Relaxed surfaces of Se25Be24S5Mg6 (Pm)

Miller indices refer to the conventional cell with roughly a = 5.2 Å, b = 3.6 Å, c = 55.1 Å, beta = 90.0°. A slab's termination, or an adsorbate's site, needn't be the most stable one. Unless it was free, the lattice is the bulk crystal's, which may come from another functional.

A (001) slab (24 Be, 6 Mg, 5 S and 25 Se atoms), relaxed in r2SCAN+rVV10 with the first 48 atoms held:
60
Lattice="3.6343 0 0 0 5.1857 0 0 0 67.3602" pbc="T T F"
Mg 0 2.985 13.094
Se 0 0.392 13.205
Se 1.817 2.99 15.107
Mg 1.817 0.403 15.247
Mg 0 2.974 17.028
Se 0 0.332 17.169
Be 0 1.242 19.182
Se 1.817 2.611 19.165
Be 1.817 3.857 21.01
Se 0 5.164 20.972
Be 0 1.389 22.714
S 1.817 2.588 22.718
Be 1.817 3.853 24.424
Se 0 5.175 24.46
Be 0 1.27 26.276
Se 1.817 2.579 26.276
Be 1.817 3.854 28.127
Se 0 5.175 28.092
Be 0 1.385 29.84
S 1.817 2.588 29.833
Be 1.817 3.854 31.538
Se 0 5.176 31.591
Be 0 1.274 33.413
Se 1.817 2.576 33.382
Be 1.817 3.867 35.199
Se 0 5.169 35.229
Se 1.817 2.583 37.022
Be 0 1.261 37.072
Be 1.817 3.978 38.774
S 0 5.18 38.775
Be 0 1.261 40.477
Se 1.817 2.583 40.526
Be 1.817 3.867 42.35
Se 0 5.169 42.32
Be 0 1.274 44.137
Se 1.817 2.576 44.166
Be 1.817 3.854 46.009
Se 0 5.176 45.96
Be 0 1.385 47.712
S 1.817 2.587 47.712
Be 1.817 3.854 49.414
Se 0 5.176 49.464
Be 0 1.274 51.287
Se 1.817 2.576 51.258
Be 1.817 3.867 53.074
Se 0 5.169 53.104
Be 0 1.261 54.948
Se 1.817 2.583 54.897
Se 1.817 2.986 7.029
Mg 1.817 0.393 7.449
Mg 0 2.986 8.948
Se 0 0.393 9.241
Se 1.817 2.986 11.116
Mg 1.817 0.393 11.28
Be 1.817 3.98 56.636
S 0 0.003 56.658
Be 0 1.248 58.413
Se 1.817 2.574 58.403
Be 1.817 4.211 59.811
Se 0 0.059 60.31

A (010) slab (72 Be, 18 Mg, 15 S and 75 Se atoms), relaxed in r2SCAN+rVV10 with the first 60 atoms held:
180
Lattice="5.1857 0 0 -0.0017 55.0345 0 0 0 23.4058" pbc="T T F"
Se 2.923 1.955 10.794
Mg 0.38 2.097 10.794
Se 2.983 5.919 10.794
Mg 0.39 6.03 10.794
Se 2.988 9.901 10.794
Mg 0.401 10.042 10.794
Se 2.609 13.96 10.794
Be 3.856 15.804 10.794
S 2.586 17.512 10.794
Be 3.852 19.219 10.794
Se 2.577 21.071 10.794
Be 3.852 22.922 10.794
S 2.586 24.628 10.794
Be 3.853 26.332 10.794
Se 2.574 28.176 10.794
Be 3.865 29.993 10.794
Se 2.581 31.817 10.794
Be 3.976 33.569 10.794
Se 2.581 35.321 10.794
Be 3.865 37.144 10.794
Se 2.574 38.961 10.794
Be 3.852 40.804 10.794
S 2.586 42.507 10.794
Be 3.852 44.209 10.794
Se 2.574 46.052 10.794
Be 3.865 47.869 10.794
Se 2.581 49.692 10.794
Be 3.98 51.441 10.794
Se 2.569 53.185 10.794
Be 3.833 54.975 10.794
Mg 2.994 3.877 12.611
Se 0.395 4.018 12.611
Mg 2.983 7.888 12.611
Se 0.391 8 12.611
Mg 2.972 11.822 12.611
Se 0.33 11.963 12.611
Be 1.24 13.977 12.611
Se 5.162 15.767 12.611
Be 1.387 17.509 12.611
Se 5.174 19.254 12.611
Be 1.269 21.071 12.611
Se 5.173 22.887 12.611
Be 1.383 24.635 12.611
Se 5.174 26.385 12.611
Be 1.272 28.208 12.611
Se 5.167 30.024 12.611
Be 1.26 31.867 12.611
S 5.179 33.569 12.611
Be 1.26 35.272 12.611
Se 5.167 37.115 12.611
Be 1.272 38.931 12.611
Se 5.174 40.755 12.611
Be 1.383 42.507 12.611
Se 5.174 44.258 12.611
Be 1.272 46.082 12.611
Se 5.167 47.898 12.611
Be 1.259 49.742 12.611
S 5.179 51.445 12.611
Be 1.262 53.151 12.611
Se 0.016 54.995 12.611
Se 3.063 1.761 6.679
Se 3.03 9.848 6.655
Se 3.006 5.779 6.77
Mg 0.412 5.941 7.123
Mg 0.448 10.045 7.112
Se 2.532 14.014 7.079
Se 2.522 21.084 7.069
Se 2.519 28.164 7.058
Se 2.541 31.81 7.098
Se 2.541 35.318 7.098
Se 2.518 38.96 7.057
Se 2.517 46.012 7.054
Se 2.535 49.633 7.09
Se 2.502 53.098 7.07
Mg 0.509 1.837 7.254
S 2.536 17.548 7.265
S 2.544 24.627 7.263
S 2.543 42.489 7.262
Be 3.5 15.806 7.628
Be 3.516 19.258 7.638
Be 3.521 22.9 7.634
Be 3.523 26.349 7.632
Be 3.528 29.975 7.607
Be 3.529 37.15 7.608
Be 3.524 40.769 7.633
Be 3.526 44.205 7.633
Be 3.533 47.81 7.608
Be 3.487 54.9 7.582
Be 3.625 33.564 7.703
Be 3.621 51.368 7.702
Mg 3.05 11.837 8.376
Mg 3.006 7.898 8.462
Se 0.43 3.901 8.75
Mg 3.027 3.894 8.701
Se 0.412 7.933 8.758
Se 0.386 11.887 8.874
Be 1.316 13.975 8.892
Be 1.297 21.069 8.934
Be 1.302 28.204 8.929
Be 1.276 31.853 8.938
Be 1.277 35.278 8.939
Be 1.303 38.926 8.93
Be 1.306 46.06 8.932
Be 1.281 49.696 8.945
Be 1.3 53.084 8.944
Se 0.031 54.943 8.936
Se 5.175 15.741 9.011
Be 1.369 17.496 8.993
Se 0.008 19.27 9.007
Se 0.01 22.875 9.004
Be 1.377 24.633 8.998
Se 0.011 26.398 9.001
Se 0.005 30.014 8.986
S 0.014 33.566 9.038
Se 0.005 37.118 8.986
Se 0.011 40.733 9.001
Be 1.38 42.495 9.001
Se 0.012 44.258 9.001
Se 0.005 47.866 8.986
S 0.007 51.409 9.031
S 2.6 17.543 14.373
Se 2.604 21.094 14.412
S 2.607 24.647 14.367
Se 2.598 28.197 14.419
Se 2.604 31.81 14.405
Be 3.971 33.574 14.406
Se 2.604 35.337 14.405
Se 2.597 38.953 14.419
S 2.606 42.505 14.367
Se 2.596 46.058 14.417
Se 2.601 49.678 14.399
Be 3.961 51.457 14.413
Se 2.582 53.213 14.394
Se 2.978 2.033 14.531
Se 2.625 14.007 14.469
Be 3.894 15.867 14.461
Be 3.875 19.257 14.458
Be 3.874 22.939 14.461
Be 3.871 26.359 14.465
Be 3.897 30.004 14.476
Be 3.896 37.145 14.476
Be 3.869 40.794 14.467
Be 3.867 44.22 14.468
Be 3.891 47.873 14.478
Be 3.909 54.98 14.513
Se 3.005 5.986 14.648
Mg 0.434 10.022 14.704
Se 3.023 10.017 14.655
Mg 0.413 6.023 14.946
Mg 0.456 2.088 15.024
Be 1.028 17.571 15.701
Be 1.034 24.668 15.699
Be 1.031 42.505 15.701
Be 0.895 14.045 15.823
Be 0.935 21.114 15.77
Be 0.938 28.242 15.797
Be 0.931 31.857 15.773
Be 0.931 35.297 15.773
Be 0.935 38.918 15.798
Be 0.933 46.091 15.795
Be 0.923 49.711 15.766
Be 0.907 53.157 15.776
S 5.136 33.577 16.143
S 5.127 51.418 16.14
Mg 3.103 12.079 16.152
Mg 3.041 3.874 16.294
Mg 3.005 7.977 16.283
Se 5.095 15.844 16.336
Se 5.127 19.303 16.313
Se 5.131 22.923 16.308
Se 5.134 26.414 16.309
Se 5.111 30.048 16.349
Se 5.111 37.108 16.348
Se 5.133 40.75 16.307
Se 5.133 44.256 16.306
Se 5.108 47.895 16.345
Se 5.125 54.948 16.326
Se 0.413 8.14 16.637
Se 0.471 12.15 16.727
Se 0.437 4.073 16.751

A (011) slab (72 Be, 18 Mg, 15 S and 75 Se atoms), relaxed in r2SCAN+rVV10 with the first 72 atoms held:
180
Lattice="5.1857 0 0 -0.0017 55.1544 0 0 0 26.0899" pbc="T T F"
Be 3.856 15.89 10.908
S 2.586 17.594 11.02
Se 5.174 44.402 10.97
Be 3.852 19.297 11.133
Be 1.272 46.221 11.09
Se 5.167 48.034 11.21
Se 2.577 21.144 11.255
Be 1.259 49.874 11.331
Be 3.852 22.992 11.377
S 5.179 51.573 11.443
S 2.586 24.694 11.489
Be 3.853 26.395 11.602
Be 1.262 53.275 11.556
Se 2.574 28.235 11.723
Se 0.016 55.115 11.677
Be 3.865 30.048 11.843
Mg 2.994 3.868 11.935
Se 0.395 4.009 11.944
Se 2.581 31.868 11.963
Be 3.976 33.616 12.079
Mg 2.983 7.871 12.2
Se 0.391 7.982 12.207
Se 2.581 35.364 12.194
Be 3.865 37.183 12.314
Se 2.574 38.996 12.434
Mg 2.972 11.797 12.459
Se 0.33 11.937 12.468
Be 1.24 13.947 12.601
Be 3.852 40.835 12.555
Se 5.162 15.733 12.719
S 2.586 42.534 12.667
Be 1.387 17.471 12.833
Be 3.852 44.233 12.78
Se 5.174 19.212 12.948
Se 2.574 46.072 12.901
Be 3.865 47.884 13.021
Be 1.269 21.025 13.068
Se 2.581 49.704 13.141
Se 5.173 22.837 13.188
Be 1.383 24.581 13.303
Be 3.98 51.449 13.256
Se 5.174 26.328 13.418
Se 2.569 53.189 13.371
Be 1.272 28.146 13.538
Be 3.833 54.976 13.489
Se 2.923 1.831 13.622
Mg 0.38 1.973 13.631
Se 5.167 29.959 13.658
Be 1.26 31.798 13.78
Se 2.983 5.786 13.883
Mg 0.39 5.898 13.89
S 5.179 33.496 13.892
Be 1.26 35.195 14.004
Se 2.988 9.76 14.145
Se 5.167 37.034 14.125
Mg 0.401 9.9 14.155
Be 1.272 38.847 14.245
Se 2.609 13.81 14.413
Se 5.174 40.666 14.365
Be 3.856 15.65 14.534
Be 1.383 42.414 14.481
S 2.586 17.355 14.647
Se 5.174 44.162 14.596
Be 1.272 45.982 14.716
Be 3.852 19.057 14.759
Se 5.167 47.794 14.836
Se 2.577 20.905 14.881
Be 3.852 22.752 15.003
Be 1.259 49.634 14.957
S 2.586 24.455 15.116
S 5.179 51.333 15.07
Be 1.262 53.036 15.182
Se 2.579 14.396 7.083
S 2.519 17.909 7.5
Se 2.517 21.43 7.539
Be 3.491 16.16 7.746
Se 0.386 4.06 7.908
Be 3.511 19.576 7.989
S 2.542 24.942 7.968
Se 2.518 28.479 7.994
Mg 2.984 4.055 8.242
Se 0.4 8.227 8.16
Be 3.52 23.197 8.224
Se 2.541 32.111 8.275
Se 0.492 12.083 8.395
Be 3.522 26.633 8.449
Se 2.541 35.61 8.506
Mg 2.991 8.221 8.591
Mg 3.194 12.454 8.674
Be 1.181 14.167 8.746
Be 3.528 30.248 8.662
Se 2.517 39.247 8.705
Be 3.625 33.82 8.994
Se 5.166 15.973 9.121
Be 3.528 37.405 9.135
S 2.53 42.755 9.135
Be 1.368 17.716 9.222
Se 2.48 46.299 9.19
Se 0.003 19.482 9.355
Be 1.295 21.278 9.4
Be 3.519 41.018 9.398
Se 2.502 49.916 9.45
Se 0.009 23.074 9.589
Be 3.494 44.455 9.617
Se 2.924 1.924 9.741
Mg 0.391 6.136 9.692
Be 1.375 24.827 9.698
Se 2.478 53.398 9.656
Se 0.01 26.586 9.818
Be 3.502 48.06 9.839
Mg 0.347 2.393 9.935
Be 1.303 28.392 9.864
Se 2.983 5.976 10.02
Se 0.004 30.192 10.041
Mg 0.428 10.184 10.139
Be 1.277 32.03 10.114
Be 3.588 51.612 10.146
S 0.014 33.733 10.326
Be 1.277 35.447 10.34
Se 3.016 10.046 10.379
Be 3.523 55.079 10.353
Se 0.004 37.28 10.509
Be 1.302 39.089 10.571
Se 2.585 14.044 10.808
Se 0.008 40.887 10.76
Be 1.372 42.648 10.875
Be 3.861 26.161 15.279
Se 2.595 28.006 15.342
Se 5.178 54.881 15.281
Be 3.895 29.808 15.517
Se 2.604 31.617 15.565
Se 0.424 3.724 15.71
Be 0.93 13.839 15.735
Be 3.971 33.377 15.682
Se 2.604 35.137 15.797
Mg 3.02 3.587 15.949
Be 0.994 17.3 15.941
Be 3.896 36.936 15.988
Se 2.597 38.743 16.049
Se 0.391 7.792 16.07
Mg 2.94 11.373 16.156
Be 0.904 20.835 16.232
Be 3.869 40.576 16.219
S 2.605 42.29 16.231
Se 0.332 11.84 16.347
Mg 2.984 7.633 16.398
Se 5.07 15.517 16.434
Be 1.001 24.386 16.42
Be 3.867 43.992 16.445
Se 2.595 45.828 16.515
Se 5.092 18.991 16.639
Be 0.934 27.959 16.723
Be 3.889 47.633 16.696
Se 2.596 49.436 16.734
Se 5.092 22.603 16.874
Be 0.93 31.572 16.932
Be 3.96 51.207 16.867
Se 2.573 52.952 16.968
Se 5.121 26.107 17.124
Be 0.93 35.005 17.159
Be 3.774 54.759 17.342
Mg 0.6 1.322 17.413
Se 5.11 29.728 17.388
S 5.136 33.264 17.416
Be 0.936 38.615 17.423
Mg 0.398 5.548 17.499
Be 1.031 42.196 17.562
Se 3.085 1.688 17.692
Mg 0.392 9.711 17.849
Se 2.992 5.542 17.93
Se 5.111 36.773 17.853
Be 0.932 45.761 17.892
Se 5.133 40.407 18.052
Be 0.917 49.363 18.1
Se 2.979 9.707 18.184
Se 5.131 43.901 18.282
Be 0.898 52.774 18.343
Se 5.103 47.519 18.561
S 5.11 51.028 18.59
Se 5.172 54.537 19.007

A (012) slab (72 Be, 18 Mg, 15 S and 75 Se atoms), relaxed in r2SCAN+rVV10 with the first 98 atoms held:
180
Lattice="5.1857 0 0 -0.0017 55.5124 0 0 0 28.7005" pbc="T T F"
Be 3.852 19.767 11.452
S 5.179 34.232 11.529
Be 3.865 48.646 11.6
Se 2.577 21.603 11.694
Mg 2.983 8.296 11.77
Se 0.391 8.407 11.784
Be 1.26 35.92 11.752
Se 2.581 50.454 11.839
Be 3.852 23.438 11.936
Se 5.167 37.747 11.993
Be 3.98 52.188 12.068
S 2.586 25.13 12.16
Be 1.272 39.548 12.231
Mg 2.972 12.196 12.285
Se 0.33 12.336 12.303
Se 2.569 53.916 12.296
Be 3.853 26.819 12.383
Be 3.834 0.179 12.53
Se 5.174 41.356 12.47
Be 1.24 14.333 12.567
Se 2.574 28.648 12.624
Be 1.383 43.092 12.699
Se 2.923 2.176 12.794
Mg 0.38 2.317 12.813
Se 5.162 16.107 12.801
Be 3.865 30.449 12.862
Se 5.174 44.829 12.929
Be 1.387 17.834 13.029
Se 2.581 32.257 13.101
Be 1.272 46.637 13.167
Se 2.983 6.106 13.313
Mg 0.39 6.217 13.328
Se 5.174 19.564 13.258
Be 3.976 33.994 13.331
Se 5.167 48.438 13.405
Be 1.269 21.365 13.496
Se 2.581 35.73 13.56
Be 1.259 50.266 13.647
Se 5.173 23.166 13.733
Se 2.988 10.054 13.835
Be 3.865 37.538 13.799
Mg 0.401 10.193 13.853
S 5.179 51.954 13.87
Be 1.383 24.899 13.962
Se 2.574 39.339 14.037
Be 1.262 53.645 14.093
Se 5.174 26.634 14.191
Be 3.852 41.167 14.278
Se 0.016 55.473 14.334
Se 2.609 14.078 14.366
Be 1.272 28.441 14.43
S 2.586 42.854 14.501
Be 3.856 15.906 14.608
Se 5.167 30.241 14.668
Be 3.852 44.542 14.724
Mg 2.994 3.843 14.847
S 2.586 17.599 14.831
Se 0.395 3.983 14.866
Be 1.26 32.068 14.909
Se 2.574 46.37 14.965
Be 3.852 19.291 15.055
S 5.179 33.756 15.132
Be 3.865 48.17 15.203
Se 2.577 21.127 15.297
Mg 2.983 7.82 15.373
Se 0.391 7.931 15.387
Be 1.26 35.444 15.355
Se 2.581 49.978 15.442
Be 3.852 22.962 15.539
Se 5.167 37.271 15.596
Be 3.98 51.712 15.671
S 2.586 24.654 15.763
Be 1.272 39.072 15.834
Mg 2.972 11.721 15.888
Se 0.33 11.86 15.906
Se 2.569 53.44 15.899
Be 3.853 26.343 15.986
Se 5.174 40.88 16.073
Be 3.833 55.216 16.133
Be 1.24 13.857 16.17
Se 2.574 28.172 16.228
Be 1.383 42.616 16.302
Se 2.923 1.7 16.397
Mg 0.38 1.841 16.416
Se 5.162 15.631 16.404
Be 3.865 29.973 16.465
Se 5.174 44.353 16.532
Be 1.387 17.358 16.632
Se 2.581 31.781 16.704
Be 1.272 46.161 16.77
Se 2.983 5.63 16.916
Mg 0.39 5.741 16.931
Se 5.174 19.088 16.861
Be 3.976 33.518 16.934
Se 5.167 47.962 17.008
Be 1.269 20.889 17.099
Se 2.581 35.255 17.163
Be 1.259 49.79 17.25
Se 2.597 15.028 7.15
S 2.516 18.545 7.775
Be 3.485 16.773 7.905
Se 2.52 22.085 8.011
Se 0.452 12.654 8.273
Be 3.505 20.192 8.343
Mg 3.121 12.875 8.588
Be 1.16 14.717 8.741
S 2.543 25.582 8.66
Be 3.516 23.816 8.802
Se 2.517 29.119 8.918
Be 3.52 27.242 9.249
Se 5.166 16.517 9.256
Se 2.529 32.727 9.42
Be 1.364 18.257 9.485
Se 0.005 20.029 9.692
Be 3.525 30.846 9.695
Be 1.287 21.828 9.852
Se 2.503 36.222 9.903
Se 3.015 10.479 10.076
Mg 0.431 10.885 10.14
Se 0.008 23.618 10.154
Be 3.593 34.406 10.231
Be 1.373 25.363 10.378
Se 2.481 39.834 10.355
Se 0.009 27.116 10.612
Be 3.499 37.969 10.639
Se 2.587 14.501 10.815
Be 1.3 28.917 10.777
Se 0.382 4.281 11.034
Be 3.833 16.329 11.03
S 2.53 43.328 10.974
Se 0.001 30.706 11.07
Be 3.495 41.562 11.126
Se 2.59 46.9 11.21
Mg 2.982 4.346 11.34
S 2.589 18.055 11.288
Be 1.266 32.542 11.253
Be 3.521 44.997 11.532
Be 1.022 24.484 17.103
Be 3.882 37.041 17.45
S 5.179 51.49 17.414
Mg 0.387 9.492 17.518
Se 0.019 22.638 17.474
Be 0.904 28.035 17.59
Se 2.593 38.848 17.629
Se 2.978 9.695 17.677
Be 1.24 53.207 17.667
Se 5.096 26.159 17.849
Be 3.866 40.666 17.916
Se 5.18 55.027 17.89
S 2.605 42.378 18.041
Be 0.904 31.624 18.054
Se 5.073 29.76 18.352
Be 3.866 44.063 18.364
Be 0.911 35.042 18.514
Se 0.418 3.433 18.615
Se 2.594 45.892 18.555
S 5.122 33.287 18.659
Be 3.884 47.682 18.849
Mg 3.016 3.285 18.899
Be 0.929 38.631 18.99
Se 2.595 49.484 19.003
Mg 2.984 7.14 19.106
Se 0.39 7.469 19.207
Be 3.957 51.249 19.213
Se 5.096 36.77 19.304
Be 1.029 42.198 19.363
Se 2.564 52.979 19.446
Se 5.13 40.382 19.735
Be 0.929 45.736 19.923
Be 3.731 54.748 20.022
Mg 0.563 0.977 20.126
Se 5.13 43.854 20.192
Be 0.912 49.321 20.353
Se 3.055 1.28 20.5
Mg 0.396 5.237 20.491
Se 5.102 47.451 20.701
Be 0.894 52.704 20.804
Se 2.989 5.201 20.879
S 5.097 50.953 20.927
Se -0.002 54.422 21.598
